Relaxed surfaces of Al2V2O7 (C2/c)

Miller indices refer to the conventional cell with roughly a = 6.6 Å, b = 8.1 Å, c = 10.2 Å, beta = 106.6°. A slab's termination, or an adsorbate's site, needn't be the most stable one. Unless it was free, the lattice is the bulk crystal's, which may come from another functional.

A (10-1) slab (12 Al, 42 O and 12 V atoms, net moment 12 μB), relaxed in r2SCAN+U with the first 24 atoms held:
66
Lattice="8.0131 0 0 0 10.2998 0 0 0 23.6837" pbc="T T F"
O 4.081 0.238 9.072
O 7.939 5.388 9.072
O 1.308 2.142 9.778
O 2.699 7.292 9.778
O 4.233 4.507 10.123
O 7.787 9.657 10.123
O 6.365 2.143 10.211
Al 2.634 3.37 10.191
O 5.655 7.293 10.211
Al 1.372 8.52 10.191
V 7.816 1.249 10.368
V 4.204 6.399 10.368
V 3.809 0.352 10.817
V 0.198 5.502 10.817
Al 5.379 3.381 10.993
O 1.648 4.607 10.973
Al 6.641 8.531 10.993
O 2.359 9.757 10.973
O 3.78 2.244 11.061
O 0.226 7.394 11.061
O 6.705 4.608 11.407
O 5.314 9.758 11.407
O 0.075 1.363 12.113
O 3.932 6.513 12.113
O 3.776 4.312 6.005
O 5.328 1.146 6.798
O 6.557 6.161 6.78
O 2.41 1.059 7.131
O 0.027 3.39 7.135
O 1.481 6.209 7.077
O 3.814 8.48 7.096
V 3.921 0.206 7.336
Al 5.323 7.377 7.306
V 8.007 5.35 7.352
Al 6.534 2.294 7.46
O 6.357 8.722 7.5
V 4.009 4.397 7.56
Al 1.309 2.267 7.924
O 5.474 3.6 7.913
Al 2.573 7.395 7.911
O 4.126 6.202 8.002
V 7.775 9.569 8.039
O 7.772 1.169 8.086
O 2.617 3.537 8.322
O 1.304 8.608 8.376
O 6.709 8.442 12.808
O 5.398 3.212 12.863
O 0.241 5.581 13.098
V 0.237 7.481 13.143
O 3.888 0.549 13.181
O 2.544 3.156 13.274
Al 6.704 4.483 13.261
Al 5.44 9.654 13.273
V 4.006 2.352 13.626
Al 1.48 4.458 13.726
O 1.655 8.33 13.679
V 0.006 1.401 13.832
V 4.092 6.545 13.848
Al 2.69 9.674 13.878
O 6.532 0.54 14.107
O 7.987 3.361 14.05
O 5.602 5.69 14.053
O 4.198 8.572 14.088
O 1.458 0.592 14.405
O 2.683 5.609 14.387
O 4.241 2.433 15.181

A (10-1) slab with H added as an adsorbate (12 Al, 1 H, 42 O and 12 V atoms, net moment 13 μB), relaxed in r2SCAN+U with the first 21 atoms held:
67
Lattice="8.0131 0 0 0 10.2998 0 0 0 23.6837" pbc="T T F"
O 3.776 4.312 6.004
O 5.328 1.146 6.797
O 6.557 6.161 6.779
O 2.41 1.059 7.13
O 0.027 3.39 7.134
O 1.481 6.209 7.076
O 3.814 8.48 7.095
V 3.921 0.206 7.334
Al 5.323 7.377 7.305
V 8.007 5.35 7.351
Al 6.534 2.294 7.459
O 6.357 8.722 7.499
V 4.009 4.397 7.559
Al 1.309 2.267 7.923
O 5.474 3.6 7.912
Al 2.573 7.395 7.91
O 4.126 6.202 8.001
V 7.775 9.569 8.038
O 7.772 1.169 8.085
O 2.617 3.537 8.321
O 1.304 8.608 8.375
O 7.959 5.353 9.015
O 3.931 0.103 9.074
O 1.332 2.141 9.742
O 2.673 7.235 9.745
O 5.751 7.361 9.825
O 6.25 2.223 9.881
O 7.807 9.6 10.076
V 7.745 1.276 10.232
Al 2.595 3.362 10.221
O 4.108 4.454 10.221
V 4.263 6.355 10.153
Al 1.428 8.487 10.229
V 3.8 0.323 10.853
O 3.753 2.161 10.948
Al 5.309 3.293 10.923
V 0.102 5.438 10.905
Al 6.594 8.491 10.887
O 0.258 7.369 11.088
O 5.338 9.786 11.332
O 1.585 4.352 11.366
O 6.554 4.574 11.38
O 2.371 9.509 11.447
O 4.156 6.582 11.977
O 7.912 1.268 12.055
O 6.656 8.41 12.717
O 5.363 3.089 12.818
O 0.102 5.573 13.027
O 3.935 0.494 13.103
V 0.183 7.456 13.148
Al 1.475 4.366 13.249
Al 6.633 4.421 13.23
Al 5.402 9.578 13.2
Al 2.557 9.529 13.408
O 2.586 3.008 13.548
V 4.085 6.528 13.624
V 0.135 1.381 13.721
V 4.065 2.229 13.701
O 7.985 3.33 13.857
O 2.672 5.601 13.934
O 1.506 8.24 13.925
O 4.115 8.457 13.857
O 5.501 5.601 14.037
O 6.448 0.396 14.249
O 1.525 0.496 14.228
H 5.938 0.889 14.917
O 4.525 2.165 15.229

A (10-1) slab with H added as an adsorbate (12 Al, 1 H, 42 O and 12 V atoms, net moment 13 μB), relaxed in r2SCAN+U with the first 21 atoms held:
67
Lattice="8.0131 0 0 0 10.2998 0 0 0 23.6837" pbc="T T F"
O 3.776 4.312 6.004
O 5.328 1.146 6.797
O 6.557 6.161 6.779
O 2.41 1.059 7.13
O 0.027 3.39 7.134
O 1.481 6.209 7.076
O 3.814 8.48 7.095
V 3.921 0.206 7.334
Al 5.323 7.377 7.305
V 8.007 5.35 7.351
Al 6.534 2.294 7.459
O 6.357 8.722 7.499
V 4.009 4.397 7.559
Al 1.309 2.267 7.923
O 5.474 3.6 7.912
Al 2.573 7.395 7.91
O 4.126 6.202 8.001
V 7.775 9.569 8.038
O 7.772 1.169 8.085
O 2.617 3.537 8.321
O 1.304 8.608 8.375
O 7.954 5.355 9.017
O 3.932 0.101 9.075
O 1.36 2.121 9.73
O 2.659 7.224 9.745
O 5.725 7.374 9.797
O 6.306 2.243 9.945
V 4.254 6.352 10.149
O 7.796 9.591 10.083
Al 2.603 3.357 10.222
O 4.107 4.452 10.224
Al 1.413 8.478 10.229
V 7.787 1.265 10.251
V 3.79 0.328 10.853
O 3.778 2.161 10.935
Al 5.316 3.303 10.94
V 0.093 5.441 10.902
Al 6.557 8.487 10.879
O 0.241 7.365 11.09
O 1.57 4.346 11.349
O 5.328 9.806 11.337
O 6.529 4.617 11.389
O 2.358 9.503 11.442
O 4.147 6.573 11.971
O 0.146 1.264 12.053
O 6.549 8.314 12.697
O 5.406 3.076 12.839
O 0.105 5.566 13.034
O 3.875 0.492 13.113
V 0.119 7.453 13.142
Al 1.473 4.349 13.23
Al 6.626 4.443 13.235
Al 5.379 9.582 13.216
Al 2.536 9.53 13.377
O 2.621 3.014 13.469
V 4.073 6.528 13.618
V 7.841 1.384 13.706
V 4.086 2.227 13.721
O 7.969 3.32 13.845
O 4.053 8.451 13.849
O 2.649 5.615 13.925
O 1.386 8.352 13.904
O 5.49 5.606 14.05
O 6.422 0.417 14.118
O 1.49 0.56 14.34
H 1.954 1.093 14.997
O 4.344 2.217 15.282

A (10-1) slab with H added as an adsorbate (12 Al, 1 H, 42 O and 12 V atoms, net moment 13 μB), relaxed in r2SCAN+U with the first 21 atoms held:
67
Lattice="8.0131 0 0 0 10.2998 0 0 0 23.6837" pbc="T T F"
O 3.776 4.312 6.004
O 5.328 1.146 6.797
O 6.557 6.161 6.779
O 2.41 1.059 7.13
O 0.027 3.39 7.134
O 1.481 6.209 7.076
O 3.814 8.48 7.095
V 3.921 0.206 7.334
Al 5.323 7.377 7.305
V 8.007 5.35 7.351
Al 6.534 2.294 7.459
O 6.357 8.722 7.499
V 4.009 4.397 7.559
Al 1.309 2.267 7.923
O 5.474 3.6 7.912
Al 2.573 7.395 7.91
O 4.126 6.202 8.001
V 7.775 9.569 8.038
O 7.772 1.169 8.085
O 2.617 3.537 8.321
O 1.304 8.608 8.375
O 7.961 5.358 9.017
O 3.926 0.091 9.089
O 1.327 2.15 9.739
O 2.671 7.23 9.746
O 5.756 7.366 9.811
O 6.268 2.232 9.918
V 4.27 6.349 10.141
O 7.797 9.602 10.082
V 7.757 1.271 10.199
Al 2.603 3.366 10.222
O 4.112 4.444 10.235
Al 1.428 8.48 10.231
V 3.805 0.328 10.857
O 3.751 2.146 10.934
V 0.097 5.445 10.908
Al 6.576 8.484 10.899
Al 5.307 3.287 10.973
O 0.261 7.372 11.109
O 5.336 9.8 11.34
O 1.584 4.356 11.362
O 6.55 4.598 11.384
O 2.357 9.53 11.437
O 7.957 1.333 12.025
O 4.187 6.591 11.972
O 6.604 8.363 12.723
O 5.37 3.102 12.836
O 0.099 5.554 13.061
O 3.9 0.49 13.156
Al 1.511 4.393 13.232
Al 6.602 4.433 13.233
V 0.16 7.461 13.172
Al 5.401 9.621 13.22
Al 2.508 9.594 13.379
O 2.661 3.1 13.572
V 4.099 6.572 13.612
V 7.944 1.406 13.671
V 4.084 2.234 13.837
O 7.969 3.283 13.855
O 2.653 5.693 13.919
O 1.433 8.348 13.939
O 4.092 8.459 13.859
O 6.501 0.494 14.065
O 1.381 0.616 14.1
O 5.497 5.624 14.067
O 4.611 2.165 15.54
H 3.951 2.427 16.193

A (10-1) slab (12 Al, 42 O and 12 V atoms, net moment 12 μB), relaxed in r2SCAN+U with the first 21 atoms held:
66
Lattice="8.0131 0 0 0 10.2998 0 0 0 23.6837" pbc="T T F"
O 3.776 4.312 6.004
O 5.328 1.146 6.797
O 6.557 6.161 6.779
O 2.41 1.059 7.13
O 0.027 3.39 7.134
O 1.481 6.209 7.076
O 3.814 8.48 7.095
V 3.921 0.206 7.334
Al 5.323 7.377 7.305
V 8.007 5.35 7.351
Al 6.534 2.294 7.459
O 6.357 8.722 7.499
V 4.009 4.397 7.559
Al 1.309 2.267 7.923
O 5.474 3.6 7.912
Al 2.573 7.395 7.91
O 4.126 6.202 8.001
V 7.775 9.569 8.038
O 7.772 1.169 8.085
O 2.617 3.537 8.321
O 1.304 8.608 8.375
O 7.96 5.358 9.019
O 3.929 0.086 9.09
O 1.336 2.139 9.74
O 2.664 7.228 9.745
O 5.748 7.379 9.817
O 6.275 2.237 9.905
V 4.266 6.355 10.145
O 7.795 9.601 10.084
V 7.76 1.269 10.199
Al 2.602 3.365 10.223
O 4.109 4.448 10.23
Al 1.425 8.478 10.235
V 3.802 0.327 10.853
O 3.762 2.148 10.927
Al 5.313 3.299 10.942
V 0.101 5.448 10.908
Al 6.573 8.491 10.908
O 0.258 7.373 11.116
O 1.579 4.354 11.356
O 6.553 4.597 11.384
O 2.363 9.527 11.438
O 5.331 9.809 11.356
O 7.938 1.329 12.028
O 4.171 6.595 11.974
O 6.605 8.368 12.728
O 5.375 3.098 12.823
O 0.109 5.548 13.061
O 3.899 0.502 13.168
Al 1.504 4.369 13.236
Al 6.617 4.431 13.232
V 0.15 7.451 13.18
Al 5.403 9.616 13.239
Al 2.516 9.57 13.39
O 2.62 3.033 13.501
V 4.093 6.557 13.617
V 7.947 1.391 13.676
V 4.087 2.25 13.766
O 7.963 3.276 13.849
O 2.671 5.638 13.915
O 1.451 8.306 13.929
O 4.091 8.462 13.859
O 5.506 5.623 14.041
O 6.507 0.485 14.077
O 1.366 0.574 14.083
O 4.44 2.324 15.3
